Relaxed surfaces of Ra2CePtO6 (Fm-3m)

Miller indices refer to the conventional cell with roughly a = 8.5 Å. A slab's termination, or an adsorbate's site, needn't be the most stable one. Unless it was free, the lattice is the bulk crystal's, which may come from another functional.

A (100) slab (2 Ce, 12 O, 2 Pt and 4 Ra atoms), relaxed in r2SCAN+U with the first 10 atoms held:
20
Lattice="6.023 0 0 0 6.023 0 0 0 22.406" pbc="T T F"
O 3.011 3.011 8.774
Ra 3.011 0 8.871
Ra 0 3.011 8.871
O 0 0 8.969
Pt 0 0 11.001
O 1.437 1.437 11.001
O 4.586 1.437 11.001
Ce 3.011 3.011 11.001
O 1.437 4.586 11.001
O 4.586 4.586 11.001
Ce 0 0 6.774
O 1.571 1.564 6.873
O 4.452 1.565 6.873
Pt 3.012 3.011 6.876
O 1.571 4.458 6.872
O 4.451 4.458 6.873
O 0 0 13.048
Ra 3.011 0 12.968
Ra 0 3.011 12.968
O 3.012 3.011 13.132

A (100) slab (2 Ce, 12 O, 2 Pt and 4 Ra atoms), relaxed in r2SCAN+U with the first 6 atoms held:
20
Lattice="6.023 0 0 0 6.023 0 0 0 22.406" pbc="T T F"
Ce 0 0 6.774
O 1.571 1.564 6.873
O 4.452 1.565 6.873
Pt 3.012 3.011 6.876
O 1.571 4.458 6.873
O 4.451 4.458 6.873
Ra 3.012 0 8.787
Ra 0 3.011 8.791
O 3.011 3.011 8.801
O 0 0 8.948
Pt 0 0 11.057
O 1.431 1.438 11.077
O 4.591 1.437 11.077
Ce 3.011 3.011 11.057
O 1.432 4.585 11.077
O 4.592 4.584 11.077
Ra 3.011 0 13.007
Ra 0 3.011 13.009
O 0 0 13.083
O 3.012 3.011 13.183

A (100) slab with CO added as an adsorbate (1 C, 2 Ce, 13 O, 2 Pt and 4 Ra atoms), relaxed in r2SCAN+U with the first 4 atoms held:
22
Lattice="6.023 0 0 0 6.023 0 0 0 22.406" pbc="T T F"
O 3.012 3.011 6.774
O 0 0 6.858
Ra 3.011 0 6.938
Ra 0 3.011 6.938
Pt 0.001 0 8.886
O 1.425 1.425 8.859
O 4.585 1.438 8.891
Ce 3.012 3.012 8.915
O 1.439 4.586 8.891
O 4.6 4.599 8.861
O 0.003 0.001 10.997
Ra 3.013 0 11.115
Ra 0 3.012 11.115
O 3.008 3.009 11.179
O 1.575 1.575 13.005
O 4.45 4.45 12.995
O 4.481 1.542 13.139
O 1.543 4.481 13.141
Ce 0.001 0.001 13.16
Pt 3.013 3.012 13.167
C 3.01 3.004 15.018
O 3.004 2.988 16.157

A (100) slab with CO added as an adsorbate (1 C, 2 Ce, 13 O, 2 Pt and 4 Ra atoms), relaxed in r2SCAN+U with the first 4 atoms held:
22
Lattice="6.023 0 0 0 6.023 0 0 0 22.406" pbc="T T F"
O 3.012 3.011 6.774
O 0 0 6.858
Ra 3.011 0 6.938
Ra 0 3.011 6.938
O 1.426 1.428 8.859
O 4.582 1.439 8.887
Ce 3.011 3.012 8.894
O 1.439 4.582 8.886
O 4.595 4.594 8.857
Pt 6.022 6.022 8.893
O 6.02 6.02 11.004
O 3.015 3.015 11.148
Ra 6.021 3.005 11.162
Ra 3.005 6.021 11.163
O 1.577 1.576 13.086
O 4.448 1.555 13.116
Pt 2.998 2.999 13.067
O 1.554 4.448 13.116
O 4.432 4.433 13.059
Ce 6.022 6.022 13.209
C 4.936 4.902 15.622
O 4.271 4.234 16.244

A (100) slab with CO added as an adsorbate (1 C, 2 Ce, 13 O, 2 Pt and 4 Ra atoms), relaxed in r2SCAN+U with the first 4 atoms held:
22
Lattice="6.023 0 0 0 6.023 0 0 0 22.406" pbc="T T F"
O 3.012 3.011 6.774
O 0 0 6.858
Ra 3.011 0 6.938
Ra 0 3.011 6.938
Pt 0 0 8.884
O 1.428 1.436 8.876
O 4.593 1.434 8.876
Ce 3.011 3.011 8.909
O 1.43 4.588 8.876
O 4.596 4.586 8.876
O 0.001 6.022 10.992
Ra 0 3.01 11.116
Ra 3.012 6.022 11.118
O 3.011 3.01 11.173
O 1.563 1.552 13.079
O 4.464 1.553 13.081
O 1.562 4.466 13.078
O 4.462 4.469 13.081
Ce 0.002 6.021 13.146
Pt 3.013 3.01 13.157
C 3.012 3.008 15.012
O 3.011 3.004 16.149

A (100) slab with H2O added as an adsorbate (2 Ce, 2 H, 13 O, 2 Pt and 4 Ra atoms), relaxed in r2SCAN+U with the first 6 atoms held:
23
Lattice="6.023 0 0 0 6.023 0 0 0 22.406" pbc="T T F"
Ce 0 0 6.774
O 1.571 1.564 6.873
O 4.452 1.565 6.873
Pt 3.012 3.011 6.876
O 1.571 4.458 6.873
O 4.451 4.458 6.873
Ra 3.011 0.007 8.8
O 3.004 3.018 8.797
Ra 6.015 3.012 8.799
O 0.005 6.018 8.964
O 4.578 1.444 11.041
O 1.437 1.419 11.088
Ce 2.99 3.032 11.059
O 1.438 4.584 11.071
O 4.603 4.585 11.086
Pt 0.006 6.016 11.051
Ra 3.13 0.054 13.035
Ra 5.967 2.892 13.035
O 6.013 0.007 13.091
O 2.995 3.027 13.206
H 0.84 5.181 14.232
H 1.978 4.044 14.482
O 1.358 4.663 14.934

A (100) slab with H2O added as an adsorbate (2 Ce, 2 H, 13 O, 2 Pt and 4 Ra atoms), relaxed in r2SCAN+U with the first 4 atoms held:
23
Lattice="6.023 0 0 0 6.023 0 0 0 22.406" pbc="T T F"
O 3.012 3.011 6.774
O 0 0 6.858
Ra 3.011 0 6.938
Ra 0 3.011 6.938
Pt 6.022 0.001 8.887
O 1.426 1.437 8.878
O 4.594 1.434 8.873
Ce 3.014 3.012 8.899
O 1.427 4.588 8.878
O 4.595 4.589 8.877
O 0.006 0.003 11.007
Ra 2.964 0 11.14
O 3.044 3.01 11.127
Ra 6.013 3.008 11.135
O 4.42 1.554 13.075
Pt 2.981 3.01 13.078
O 4.419 4.466 13.071
O 1.537 1.569 13.182
O 1.533 4.454 13.173
Ce 5.939 6.019 13.166
H 1.961 2.23 14.993
H 1.972 3.766 15.039
O 2.563 2.992 15.164

A (100) slab with H2O added as an adsorbate (2 Ce, 2 H, 13 O, 2 Pt and 4 Ra atoms), relaxed in r2SCAN+U with the first 6 atoms held:
23
Lattice="6.023 0 0 0 6.023 0 0 0 22.406" pbc="T T F"
Ce 0 0 6.774
O 1.571 1.564 6.873
O 4.452 1.565 6.873
Pt 3.012 3.011 6.876
O 1.571 4.458 6.873
O 4.451 4.458 6.873
O 2.975 2.975 8.799
Ra 6.018 3.004 8.819
Ra 3.005 6.016 8.813
O 0.043 0.044 8.991
O 4.575 4.568 10.9
Pt 5.991 5.99 11.014
O 4.571 1.41 11.061
Ce 3.011 3.012 11.063
O 1.403 4.563 11.061
O 1.404 1.41 11.177
Ra 6.019 2.972 13.094
O 3.136 3.141 13.128
O 5.753 5.751 13.054
Ra 2.981 6.021 13.09
H 0.254 0.247 13.753
O 1.055 1.045 14.793
H 0.842 0.83 15.703

A (100) slab (2 Ce, 12 O, 2 Pt and 4 Ra atoms), relaxed in r2SCAN+U with the first 4 atoms held:
20
Lattice="6.023 0 0 0 6.023 0 0 0 22.406" pbc="T T F"
O 3.012 3.011 6.774
O 0 0 6.858
Ra 3.011 0 6.938
Ra 0 3.011 6.938
Pt 6.021 0 8.887
O 1.428 1.439 8.869
O 4.589 1.436 8.87
Ce 3.01 3.011 8.89
O 1.43 4.586 8.869
O 4.592 4.584 8.87
O 6.022 0 11.003
O 3.01 3.011 11.136
Ra 3.007 0 11.161
Ra 6.022 3.011 11.164
O 1.573 1.566 13.09
O 4.446 1.566 13.089
Pt 3.008 3.011 13.056
O 1.572 4.456 13.09
O 4.445 4.458 13.088
Ce 6.02 0 13.182
